Relaxed point defects in STe4Mg5 (I-4)

Each is one defect in a periodic cell, named by the atoms that it adds and removes. Nearby atoms may have rearranged, and its site needn't be the most stable one. Unless it was free, the lattice is the bulk crystal's, which may come from another functional.

Mg in place of one S atom (Mg26S4Te20, charge +1, atomic moments summing to 0.3 μB), relaxed in r2SCAN+rVV10:
50
Lattice="0 9.9166 0 -9.9166 0 0 -4.9583 4.9583 15.6827" pbc="T T T"
Te -4.054 2.066 0.044
Te -7.883 3.866 0.019
Mg -8.821 1.37 0.936
Mg -0.824 8.172 1.188
Mg -1.997 0.979 1.515
Mg -5.107 9.823 1.628
Mg -6.8 5.806 1.713
Mg -3.111 4.168 1.757
Te -8.924 7.052 3.027
Te -7.088 1.014 3.136
Te -10.808 2.917 3.062
S -4.967 4.962 3.147
Te -2.896 8.904 3.2
Mg -5.88 3.114 4.519
Mg -4.126 6.737 4.617
Mg -9.873 5.067 4.706
Mg -8.115 9 4.856
Mg -1.783 10.887 4.959
Te -3.961 2.059 6.245
Te -7.877 3.953 6.255
Te -2.033 5.994 6.259
Te -5.995 7.889 6.268
S -9.897 9.918 6.3
Mg -10.823 8.109 7.716
Mg -8.971 11.74 7.702
Mg -4.94 9.919 7.843
Mg -3.109 4.063 7.99
Mg -6.77 5.844 7.997
S -4.932 4.958 9.393
Te -8.877 7.008 9.379
Te -6.959 10.925 9.441
Te -10.908 12.838 9.377
Te -12.832 8.929 9.45
Mg -4.039 6.774 10.814
Mg -5.784 13.039 10.818
Mg -9.868 4.96 10.932
Mg -8.046 8.983 11.133
Mg -11.732 10.868 11.147
Te -11.893 5.966 12.509
S -9.884 9.916 12.508
Te -7.841 13.839 12.519
Te -5.946 7.82 12.585
Te -13.816 12.026 12.62
Mg -10.907 8.155 13.857
Mg -8.941 11.707 13.904
Mg -4.895 9.899 14.091
Mg -6.772 5.762 14.256
Mg -12.886 14.045 14.365
Te -6.942 10.928 15.66
Te -10.815 12.721 15.675

Mg in place of one S atom (Mg26S4Te20, charge -1, atomic moments summing to 0.3 μB), relaxed in r2SCAN+rVV10:
50
Lattice="0 9.9166 0 -9.9166 0 0 -4.9583 4.9583 15.6827" pbc="T T T"
Te -4.332 2.048 0.014
Te -5.893 7.925 0.037
Mg -7.136 1.444 0.444
Mg -9.933 1.208 0.699
Mg -0.945 8.174 0.955
Mg -6.746 5.925 1.745
Mg -3.195 3.958 1.753
Mg -4.792 9.77 1.806
Te -0.961 2.795 2.977
Te -8.975 7 3.006
S -4.965 4.937 3.177
Te -2.713 8.767 3.199
Te -6.892 10.908 3.26
Mg -9.901 4.906 4.546
Mg -5.825 3.119 4.614
Mg -4.037 6.749 4.571
Mg -8.138 8.937 4.799
Mg -1.782 10.818 4.832
Te -5.996 7.831 6.245
Te -3.895 2.009 6.287
Te -7.915 3.934 6.26
Te -2 5.896 6.254
S -9.907 9.89 6.28
Mg -10.868 8.071 7.662
Mg -9.019 11.725 7.682
Mg -4.974 9.878 7.817
Mg -3.148 4.058 8.009
Mg -6.832 5.835 8
S -4.99 4.95 9.404
Te -8.954 6.998 9.382
Te -12.882 8.875 9.446
Te -6.983 10.932 9.409
Te -10.948 12.84 9.385
Mg -4.14 6.764 10.888
Mg -5.856 13.051 10.862
Mg -10.025 4.998 10.991
Mg -8.089 9.005 11.101
Mg -11.863 10.894 11.126
S -9.957 9.977 12.418
Te -7.977 13.823 12.484
Te -12.056 5.917 12.62
Te -6.123 7.747 12.598
Te -13.896 12.042 12.659
Mg -10.993 8.248 13.757
Mg -9.07 11.718 13.941
Mg -5.076 9.872 14.044
Mg -7.058 5.646 14.471
Mg -13.339 14.03 14.773
Te -12.86 9.09 15.643
Te -7.124 10.781 15.66

Mg in place of one S atom (Mg26S4Te20, charge -3, atomic moments summing to 0.3 μB), relaxed in r2SCAN+rVV10:
50
Lattice="0 9.9166 0 -9.9166 0 0 -4.9583 4.9583 15.6827" pbc="T T T"
Te -7.937 3.865 0.083
Te -1.944 6.037 0.062
Te -4.191 2.187 0.211
Mg -8.728 1.104 0.829
Mg -0.356 8.454 0.808
Mg -1.772 1.042 1.073
Mg -5.177 9.902 1.628
Mg -6.839 5.852 1.694
Mg -3.204 4.245 1.785
Te -8.959 7.029 3.095
Te -2.94 8.96 3.108
Te -1.093 3.013 3.169
S -5.031 5.069 3.237
Te -7.079 1.101 3.307
Mg -5.852 3.177 4.593
Mg -4.117 6.932 4.554
Mg -9.928 5.031 4.694
Mg -8.152 9.005 4.833
Mg -1.885 10.864 4.829
Te -3.965 2.066 6.332
Te -7.897 4.003 6.322
Te -2.103 5.994 6.277
Te -6.029 7.906 6.319
S -9.977 9.926 6.265
Mg -8.999 11.735 7.639
Mg -10.867 8.101 7.661
Mg -4.977 9.927 7.887
Mg -3.153 4.089 8.042
Mg -6.759 5.865 8.063
Te -8.907 7.061 9.342
Te -10.943 12.784 9.337
Te -12.877 8.813 9.424
Te -7.007 10.975 9.425
S -4.956 4.955 9.483
Mg -9.896 4.953 10.857
Mg -4.094 6.734 11.028
Mg -5.801 13.037 10.981
Mg -11.71 10.73 11.097
Mg -8.051 9.024 11.152
Te -7.959 3.944 12.466
Te -11.818 5.944 12.503
S -9.892 9.894 12.535
Te -13.742 11.823 12.522
Te -6.082 7.823 12.611
Mg -8.873 11.696 13.944
Mg -10.903 8.129 13.968
Mg -5.835 5.229 14.094
Mg -4.961 9.851 14.146
Mg -13.065 13.985 14.391
Te -10.788 12.722 15.649

Mg in place of one S atom (Mg26S4Te20, charge -5, atomic moments summing to 0.2 μB), loosely relaxed in r2SCAN+rVV10:
50
Lattice="0 9.9166 0 -9.9166 0 0 -4.9583 4.9583 15.6827" pbc="T T T"
Te -7.865 3.96 0.091
Te -2.012 5.955 0.128
Te -4.209 2.172 0.258
Mg -8.717 1.145 0.549
Mg -0.361 8.418 0.626
Mg -1.658 1.104 0.925
Mg -5.191 9.905 1.648
Mg -6.813 5.906 1.737
Mg -3.28 4.209 1.854
Te -8.969 7.074 3.07
Te -2.943 8.946 3.074
Te -7.157 1.118 3.243
Te -1.153 3.006 3.223
S -5.07 5.067 3.325
Mg -5.906 3.128 4.617
Mg -9.934 5.058 4.632
Mg -4.137 6.976 4.579
Mg -8.178 9.045 4.826
Mg -1.904 10.813 4.828
Te -2.081 6.026 6.237
Te -7.954 4.016 6.298
Te -6.046 7.997 6.325
S -9.989 9.927 6.3
Te -3.996 11.897 6.323
Mg -10.898 8.103 7.711
Mg -8.975 11.736 7.674
Mg -3.19 4.092 7.928
Mg -6.718 5.876 7.976
Mg -4.97 9.919 8.044
Te -8.859 7.065 9.313
Te -10.986 12.783 9.294
S -4.945 4.958 9.354
Te -12.91 8.646 9.509
Te -6.962 11.151 9.489
Mg -9.84 4.921 10.809
Mg -11.695 10.637 11.012
Mg -8.016 9.119 11.074
Mg -5.599 13.41 11.322
Mg -4.25 6.278 11.416
Te -11.652 5.943 12.53
S -9.88 9.886 12.492
Te -13.657 11.698 12.497
Te -8.053 13.808 12.542
Te -6.147 7.949 12.614
Mg -5.772 5.26 13.942
Mg -10.852 8.152 13.975
Mg -8.904 11.633 13.982
Mg -4.97 9.868 14.204
Mg -13.068 13.917 14.26
Te -10.782 12.737 15.678

Mg in place of one Te atom (Mg26S5Te19, charge +4), relaxed in r2SCAN+rVV10:
50
Lattice="0 9.9166 0 -9.9166 0 0 -4.9583 4.9583 15.6827" pbc="T T T"
Te -6.062 7.621 0.103
Mg -1.046 8.169 1.276
Mg -4.962 9.839 1.378
Mg -3.292 4.008 1.625
Mg -9.929 5.024 1.599
Mg -9.227 1.303 1.73
Mg -6.343 6.758 2.739
Te -6.919 1.01 3.046
Te -1.019 2.991 3.09
Te -2.934 8.928 3.079
S -4.805 4.979 3.22
Te -9.066 7.036 3.179
Mg -5.768 3.129 4.531
Mg -3.694 6.696 4.615
Mg -9.836 4.915 4.998
Mg -8.002 9.211 4.974
Mg -1.841 10.665 4.983
Te -5.918 7.761 5.983
Te -3.885 2.025 6.194
Te -7.746 3.834 6.269
S -9.867 9.914 6.299
Te -11.844 5.918 6.455
Mg -4.903 9.833 7.675
Mg -8.94 11.719 7.742
Mg -10.706 8.081 7.756
Mg -6.718 5.83 7.914
Mg -3.102 3.951 8.044
S -4.921 4.96 9.33
Te -12.828 8.867 9.323
Te -6.843 10.884 9.349
Te -8.819 6.896 9.369
Te -10.859 12.787 9.372
Mg -3.986 6.75 10.705
Mg -5.797 13.076 10.714
Mg -7.994 8.966 10.937
Mg -9.859 4.868 10.952
Mg -11.692 10.736 10.985
S -9.806 9.911 12.39
Te -13.69 12.067 12.418
Te -11.954 5.904 12.529
Te -5.936 7.769 12.454
Te -7.815 13.758 12.568
Mg -5.471 10.24 13.283
Mg -10.405 7.873 13.47
Mg -9.19 11.761 13.848
Mg -6.81 5.842 14.201
Mg -12.976 13.95 14.307
Te -8.952 6.982 15.599
Te -6.923 10.849 15.6
S -4.977 14.836 15.597

Mg in place of one Te atom (Mg26S5Te19, charge -2), relaxed in r2SCAN+rVV10:
50
Lattice="0 9.9166 0 -9.9166 0 0 -4.9583 4.9583 15.6827" pbc="T T T"
Te -5.925 7.875 0.006
Mg -7.099 3.439 0.716
Mg -9.489 1.965 1.031
Mg -0.974 7.926 1.365
Mg -5.019 9.973 1.544
Mg -3.215 4.121 1.701
Mg -6.588 5.869 1.902
Te -7.147 1.091 3.015
Te -8.883 7.082 3.135
Te -2.922 8.964 3.112
Te -1.135 2.931 3.184
S -4.708 5.123 3.393
Mg -5.914 3.214 4.36
Mg -9.891 4.985 4.612
Mg -3.9 6.948 4.731
Mg -8.081 9.096 4.84
Mg -1.841 10.832 4.891
Te -4.029 2.048 6.205
Te -7.861 3.969 6.233
Te -5.976 7.927 6.321
S -9.91 9.943 6.308
Te -11.82 6.004 6.379
Mg -8.982 11.781 7.676
Mg -10.746 8.133 7.784
Mg -3.155 4.04 7.939
Mg -4.912 9.952 7.886
Mg -6.773 5.841 8.003
Te -10.96 12.815 9.343
S -4.949 4.915 9.397
Te -6.952 10.997 9.413
Te -8.847 6.987 9.467
Te -12.808 8.909 9.482
Mg -4.039 6.713 10.849
Mg -9.935 4.899 10.977
Mg -5.764 13.038 10.95
Mg -7.937 9.039 11.137
Mg -11.759 10.893 11.223
S -9.763 10.035 12.393
Te -11.953 5.86 12.546
Te -5.933 7.794 12.552
Te -7.916 13.802 12.55
Te -13.91 11.78 12.686
Mg -11.259 8.484 13.618
Mg -8.898 11.646 14.06
Mg -6.971 5.856 14.261
Mg -13.117 13.9 14.29
Mg -14.117 9.151 14.42
Te -9.184 7.127 15.603
Te -6.775 10.691 15.609
S -5.172 14.706 15.604

Mg in place of one Te atom (Mg26S5Te19, charge -4), loosely relaxed in r2SCAN+rVV10:
50
Lattice="0 9.9166 0 -9.9166 0 0 -4.9583 4.9583 15.6827" pbc="T T T"
Mg -9.956 2.155 0.83
Mg -7.344 3.253 1
Mg -0.955 7.978 1.382
Mg -4.97 9.963 1.51
Mg -3.402 4.112 1.611
Mg -6.658 5.825 1.815
Te -7.013 1.104 3.063
Te -8.897 7.229 3.146
Te -2.953 8.916 3.137
Te -1.345 2.947 3.213
Mg -8.899 4.407 3.312
S -4.804 5.123 3.368
Mg -5.926 3.24 4.484
Mg -3.885 6.864 4.767
Mg -8.122 9.184 4.88
Mg -1.903 10.805 4.901
Te -8.014 4.018 6.167
Te -4.035 2.073 6.29
Te -11.764 5.936 6.302
Te -5.989 7.972 6.295
S -9.972 9.991 6.348
Mg -10.86 8.084 7.712
Mg -9.123 11.896 7.711
Mg -3.111 4.138 7.948
Mg -6.85 5.863 7.905
Mg -4.973 9.972 7.918
S -4.996 5.011 9.317
Te -8.912 6.999 9.43
Te -7.052 11.026 9.392
Te -12.846 8.936 9.479
Te -11.093 12.754 9.523
Mg -4.055 6.748 10.842
Mg -5.857 13.16 10.833
Mg -10.076 4.968 10.99
Mg -8.001 9.033 11.135
Mg -11.913 10.673 11.53
Te -5.944 7.843 12.505
S -9.753 9.981 12.524
Te -8.012 13.806 12.455
Te -11.949 6.105 12.631
Te -4.135 12.009 12.623
Mg -6.798 5.722 14.1
Mg -11.118 8.621 14.127
Mg -8.878 11.679 14.061
Mg -13.057 14.018 14.23
Mg -14.028 9.314 14.309
Te -8.835 6.931 15.539
Te -6.81 10.731 15.649
S -5.088 14.699 15.584
Te -10.909 12.822 15.653

Mg in place of one Te atom (Mg26S5Te19, charge +3, atomic moments summing to 0.2 μB), relaxed in r2SCAN+rVV10:
50
Lattice="0 9.9166 0 -9.9166 0 0 -4.9583 4.9583 15.6827" pbc="T T T"
Te -1.981 5.952 0
Mg -9.711 4.832 1.412
Mg -0.959 8.188 1.376
Mg -9.109 1.648 1.47
Mg -4.942 9.888 1.486
Mg -3.225 4.042 1.706
Mg -6.498 6.305 2.094
Te -6.986 1.021 3.038
Te -1.031 2.964 3.129
Te -8.968 6.946 3.116
Te -2.926 8.917 3.119
S -4.887 4.959 3.209
Mg -5.836 3.097 4.549
Mg -3.928 6.774 4.626
Mg -9.889 4.918 4.935
Mg -8.008 9.121 4.914
Mg -1.83 10.712 4.946
Te -3.909 2.033 6.202
Te -5.963 7.83 6.186
Te -7.799 3.892 6.288
S -9.871 9.896 6.261
Te -11.92 5.964 6.366
Mg -10.736 8.08 7.72
Mg -8.982 11.721 7.695
Mg -4.911 9.88 7.755
Mg -3.124 4.001 8.005
Mg -6.752 5.839 7.995
Te -6.903 10.936 9.342
S -4.93 4.934 9.38
Te -8.865 6.945 9.409
Te -12.813 8.882 9.357
Te -10.904 12.796 9.362
Mg -4.008 6.764 10.714
Mg -5.808 13.033 10.774
Mg -9.911 4.889 10.938
Mg -7.977 9.028 10.972
Mg -11.703 10.762 11.033
S -9.816 9.903 12.414
Te -11.98 5.934 12.542
Te -5.954 7.778 12.471
Te -13.764 11.946 12.505
Te -7.835 13.828 12.528
Mg -10.358 7.848 13.507
Mg -5.12 9.956 13.762
Mg -9.008 11.722 13.808
Mg -6.792 5.824 14.229
Mg -13.017 13.938 14.262
Te -10.875 12.747 15.612
S -4.951 14.853 15.622
Te -8.906 7.01 15.654

Mg in place of one Te atom (Mg26S5Te19, charge -1, atomic moments summing to 0.3 μB), relaxed in r2SCAN+rVV10:
50
Lattice="0 9.9166 0 -9.9166 0 0 -4.9583 4.9583 15.6827" pbc="T T T"
Mg -7.15 3.446 0.81
Mg -9.555 1.916 0.999
Mg -0.974 7.947 1.379
Mg -4.986 9.998 1.542
Mg -3.193 4.129 1.725
Mg -6.567 5.957 1.837
Te -7.13 1.208 2.937
Te -8.858 7.1 3.105
Te -2.918 8.982 3.115
Te -1.101 2.955 3.17
S -4.759 5.115 3.351
Mg -5.873 3.226 4.465
Mg -9.876 5.019 4.624
Mg -3.931 6.944 4.699
Mg -8.091 9.15 4.79
Mg -1.832 10.86 4.888
Te -4.006 2.049 6.232
Te -7.871 3.985 6.257
Te -11.842 6.012 6.349
Te -6.003 7.946 6.279
S -9.894 9.973 6.284
Mg -10.738 8.141 7.736
Mg -8.987 11.794 7.695
Mg -4.936 9.94 7.877
Mg -3.142 4.06 7.953
Mg -6.767 5.859 8.014
S -4.953 4.892 9.417
Te -12.808 8.897 9.441
Te -6.971 10.964 9.43
Te -10.963 12.828 9.372
Te -8.861 7.001 9.454
Mg -4.053 6.729 10.812
Mg -5.736 12.965 10.949
Mg -9.923 4.923 10.971
Mg -7.986 9.027 11.16
Mg -11.754 10.857 11.177
Te -11.985 5.869 12.549
Te -5.93 7.806 12.543
S -9.841 9.967 12.459
Te -7.896 13.776 12.518
Te -13.877 11.671 12.74
Mg -11.074 8.278 13.753
Mg -8.912 11.648 14.027
Mg -6.931 5.818 14.205
Mg -13.1 13.851 14.277
Mg -14.344 9.181 14.563
Te -9.083 7.115 15.601
Te -6.817 10.728 15.626
S -5.151 14.676 15.567
Te -10.842 12.886 15.659

Mg in place of one Te atom (Mg26S5Te19, charge -3, atomic moments summing to 0.2 μB), relaxed in r2SCAN+rVV10:
50
Lattice="0 9.9166 0 -9.9166 0 0 -4.9583 4.9583 15.6827" pbc="T T T"
Mg -10.005 2.092 0.903
Mg -7.467 3.327 0.979
Mg -0.986 8.011 1.376
Mg -4.994 10.01 1.522
Mg -3.232 4.125 1.698
Mg -6.73 5.909 1.835
Te -7.06 1.139 3.045
Te -8.932 7.266 3.15
Te -2.978 8.939 3.129
Te -1.3 2.915 3.303
S -4.825 5.102 3.288
Mg -8.926 4.464 3.353
Mg -5.848 3.197 4.484
Mg -3.894 6.84 4.712
Mg -8.09 9.192 4.884
Mg -1.905 10.757 4.951
Te -7.953 4.023 6.122
Te -4.025 2.043 6.32
Te -11.773 5.93 6.255
Te -5.972 7.938 6.283
S -9.942 9.972 6.355
Mg -10.829 8.046 7.687
Mg -9.057 11.888 7.652
Mg -3.128 4.164 7.919
Mg -6.824 5.846 7.923
Mg -4.988 9.935 7.925
S -4.985 4.969 9.361
Te -8.892 7 9.429
Te -12.816 8.919 9.447
Te -7.055 11.007 9.41
Te -11.007 12.858 9.42
Mg -4.055 6.754 10.824
Mg -5.778 13.058 10.873
Mg -10.008 4.99 11.008
Mg -8.059 9.039 11.151
Mg -11.787 10.846 11.241
Te -5.942 7.88 12.49
S -9.869 9.966 12.523
Te -7.944 13.801 12.48
Te -11.973 6.042 12.625
Te -4.016 11.841 12.655
Mg -8.929 11.683 14.033
Mg -6.845 5.81 14.118
Mg -11.155 8.495 14.125
Mg -13.074 13.953 14.25
Mg -14.246 9.298 14.514
S -5.127 14.697 15.547
Te -8.872 7.032 15.589
Te -6.845 10.777 15.638
Te -10.894 12.847 15.67

Mg in place of one Te atom (Mg26S5Te19, charge -5, atomic moments summing to 0.2 μB), loosely relaxed in r2SCAN+rVV10:
50
Lattice="0 9.9166 0 -9.9166 0 0 -4.9583 4.9583 15.6827" pbc="T T T"
Mg -0.666 2.442 0.603
Mg -7.691 2.939 1.034
Mg -0.881 8.031 1.34
Mg -3.637 4.326 1.402
Mg -4.904 9.972 1.46
Mg -6.617 5.564 1.579
Te -6.894 1.068 3.113
Te -8.83 7.24 3.082
Te -2.896 8.926 3.117
Te -1.454 3.139 3.227
Mg -8.917 4.46 3.313
S -4.891 5.152 3.387
Mg -5.867 3.228 4.523
Mg -3.905 6.886 4.733
Mg -1.865 10.886 4.822
Mg -8.118 9.165 4.859
Te -7.996 4.02 6.15
Te -3.991 2.055 6.313
Te -11.785 6.012 6.314
Te -5.974 7.999 6.303
S -9.963 10.024 6.303
Mg -10.87 8.157 7.727
Mg -9.149 11.924 7.709
Mg -3.052 4.14 7.949
Mg -6.852 5.886 7.885
Mg -4.946 9.97 7.959
S -4.994 5.006 9.27
Te -8.919 7.006 9.412
Te -7.076 10.983 9.382
Te -12.822 8.984 9.547
Te -11.089 12.752 9.498
Mg -3.966 6.698 10.798
Mg -5.89 13.148 10.758
Mg -10.12 4.957 10.948
Mg -8.019 8.996 11.17
Mg -12.13 10.225 12.097
Te -5.894 7.779 12.443
Te -8.068 13.706 12.404
Te -11.863 6.2 12.647
S -9.726 9.882 12.635
Te -4.119 12.204 12.57
Mg -6.683 5.546 13.931
Mg -8.901 11.598 14.172
Mg -13.022 14.156 14.245
Mg -13.971 9.223 14.352
Mg -10.836 8.674 14.594
Te -8.547 6.861 15.537
Te -6.666 10.761 15.604
Te -10.944 12.859 15.648
S -5.048 14.82 15.611

One interstitial Mg atom (Mg51S10Te40, charge +2), relaxed in r2SCAN+rVV10:
101
Lattice="-9.9166 9.9166 6.2731 4.9583 14.8749 3.1365 -9.9166 0 -12.5462" pbc="T T T"
Mg -9 1.801 -11.123
Te -10.911 2.924 -9.45
Te -8.893 7.004 -9.434
Te -6.989 10.919 -9.419
Mg -5.869 3.124 -8.024
Mg -13.969 6.788 -8.025
Mg -5.851 13.035 -8.017
Mg -9.906 4.959 -7.863
Mg -8.069 9.008 -7.699
Mg -11.717 10.817 -7.693
Te -7.863 3.948 -6.288
Te -11.952 5.968 -6.298
Te -15.876 7.872 -6.307
Te -5.947 7.857 -6.274
S -9.893 9.905 -6.297
Te -13.845 11.948 -6.3
Te -3.946 11.959 -6.289
Te -7.859 13.87 -6.29
Te -11.935 15.875 -6.27
Mg -10.817 8.088 -4.902
Mg -9 11.741 -4.921
Mg -10.822 18.014 -4.899
Mg -14.869 9.911 -4.727
Mg -4.964 9.931 -4.722
Mg -3.289 4.008 -4.555
Mg -6.82 5.854 -4.552
Mg -13.051 13.966 -4.582
Mg -3.115 13.972 -4.566
Mg -6.756 15.781 -4.599
Mg -16.69 15.779 -4.528
Te -8.926 6.996 -3.165
Te -12.823 8.902 -3.155
Te -10.943 12.777 -3.188
S -4.949 14.883 -3.165
Te -8.863 16.962 -3.196
S -4.999 4.967 -3.125
Te -2.932 8.918 -3.108
Te -16.899 10.915 -3.136
Te -7.023 10.926 -3.134
Te -1.014 12.822 -3.15
S -14.855 14.862 -3.145
Te -12.81 18.813 -3.128
Mg -5.749 12.994 -1.843
Mg -9.902 14.872 -1.807
Mg -14.049 16.746 -1.805
Mg -4.027 16.701 -1.765
Mg -5.894 3.127 -1.725
Mg -4.091 6.792 -1.726
Mg -0.013 14.864 -1.576
Mg -8.092 8.981 -1.431
Mg -11.747 10.782 -1.427
Mg -1.834 10.844 -1.395
Mg -8.078 18.966 -1.435
Mg -11.748 20.765 -1.431
Mg -1.87 0.81 -1.341
Te -5.957 17.796 -0.055
Te -2.088 6.006 0.035
Te -5.981 7.879 -0.011
S -9.932 9.861 -0.024
S -0.007 9.927 -0.002
Te -13.863 11.941 -0.036
Te -3.968 11.98 0.002
Te -7.893 13.84 -0.006
Te 2.062 13.877 -0.025
Te -11.922 15.896 0.002
Te -2.043 15.887 -0.005
S -9.907 19.865 -0.032
Mg -10.822 8.029 1.391
Mg -0.897 8.116 1.433
Mg -8.969 11.575 1.401
Mg 0.922 11.755 1.402
Mg -10.861 18.166 1.413
Mg -9.018 21.69 1.388
Mg -4.951 9.906 1.562
Mg -9.903 14.866 1.558
Mg -4.944 19.827 1.556
Mg -3.138 4.051 1.743
Mg -6.789 5.865 1.729
Mg -3.081 13.974 1.729
Mg -6.615 15.815 1.704
S -4.963 4.963 3.123
Te -2.915 8.921 3.141
Te -0.981 12.827 3.118
Te -10.939 12.857 3.124
S -4.908 14.865 3.144
Te -8.882 16.884 3.12
Te 1.017 16.942 3.101
Te -2.921 18.831 3.149
Te -7.027 20.796 3.114
Te -6.99 10.92 3.162
Mg -5.817 13.039 4.539
Mg -4.016 16.703 4.549
Mg 0.017 14.877 4.682
Mg -8.09 8.987 4.865
Mg -9.913 14.873 4.93
Mg -8.044 19.005 4.945
S -9.903 9.914 6.267
Te -7.815 13.829 6.304
Te -5.961 17.765 6.251
Te -3.954 21.866 6.259
Mg -4.952 19.822 7.835
